Relaxed point defects in K2Cd2O3 (P21/c)

Each is one defect in a periodic cell, named by the atoms that it adds and removes. Nearby atoms may have rearranged, and its site needn't be the most stable one. Unless it was free, the lattice is the bulk crystal's, which may come from another functional.

One Cd vacancy (Cd23K24O36), relaxed in r2SCAN:
83
Lattice="0.3716 0 11.9551 9.4449 -6.6309 -6.1989 18.8898 0 -12.3978" pbc="T T T"
O 24.034 -3.722 -14.114
Cd 23.459 -5.601 -13.052
K 20.03 -4.264 -12.937
O 25.354 -6.51 -12.591
O 18.932 -6.61 -12.408
O 22.254 -5.878 -11.218
O 20.417 -2.636 -10.881
K 25.014 -5.632 -10.06
K 18.532 -5.549 -10.015
Cd 21.814 -4.144 -10.019
Cd 15.378 -4.166 -9.828
O 23.743 -3.323 -9.515
O 17.291 -3.271 -9.38
Cd 19.27 -2.571 -8.966
K 15.811 -1.117 -8.79
O 20.731 -3.976 -8.056
O 14.184 -3.945 -7.961
O 12.837 -0.535 -7.897
O 19.042 -0.811 -7.75
Cd 20.212 -5.834 -7.055
Cd 26.749 -5.764 -7.097
K 23.352 -4.305 -7.131
K 17.082 -4.297 -6.904
Cd 13.836 -5.718 -6.789
O 15.781 -6.554 -6.399
O 9.411 -6.6 -6.158
Cd 11.481 -0.718 -6.114
K 20.865 -2.309 -5.92
K 14.393 -2.19 -5.86
Cd 17.757 -0.838 -5.929
O 11.654 -2.621 -5.183
O 25.674 -5.984 -5.11
O 19.159 -5.999 -5.024
O 12.859 -6.16 -4.824
O 17.521 -2.649 -4.78
Cd 24.906 -4.33 -4.159
K 21.718 -5.784 -4.144
Cd 12.531 -4.196 -4.035
K 15.619 -5.629 -3.909
Cd 18.803 -4.213 -3.863
K 9.183 -5.934 -3.647
K 9.706 -2.268 -3.559
O 20.779 -3.379 -3.451
O 14.383 -3.333 -3.348
Cd 22.671 -2.487 -3.039
Cd 16.298 -2.521 -2.92
K 12.91 -1.134 -2.92
K 19.403 -1.076 -2.888
K 6.453 -0.938 -2.596
O 11.504 -3.66 -2.097
O 17.674 -4.019 -1.948
O 15.99 -0.695 -1.76
O 10.112 -4.124 -1.744
O 9.267 -0.527 -1.739
O 3.07 -0.65 -1.524
Cd 17.314 -5.918 -0.873
K 14.099 -4.323 -0.898
K 7.736 -4.245 -0.662
Cd 10.861 -5.88 -0.629
O 12.752 -0.02 -0.427
O 12.809 -6.597 -0.247
Cd 14.688 -0.824 0.017
K 11.235 -2.266 0.076
K 17.818 -2.256 0.11
Cd 8.269 -0.791 0.199
Cd 1.906 -0.824 0.374
K 5.072 -2.143 0.502
O 16.139 -5.992 1.046
O 14.472 -2.609 1.195
O 9.72 -6.029 1.28
O 7.937 -2.571 1.411
K 12.527 -5.574 2.202
Cd 9.305 -4.141 2.212
O 11.229 -3.215 2.598
Cd 13.174 -2.459 3.027
K 9.705 -1.137 3.299
Cd 6.777 -2.505 3.381
K 3.524 -1.069 3.491
O 8.178 -4.02 4.116
O 6.369 -0.603 4.347
K 10.822 -4.167 5.084
Cd 5.327 -0.838 6.29
O 4.937 -2.654 7.429
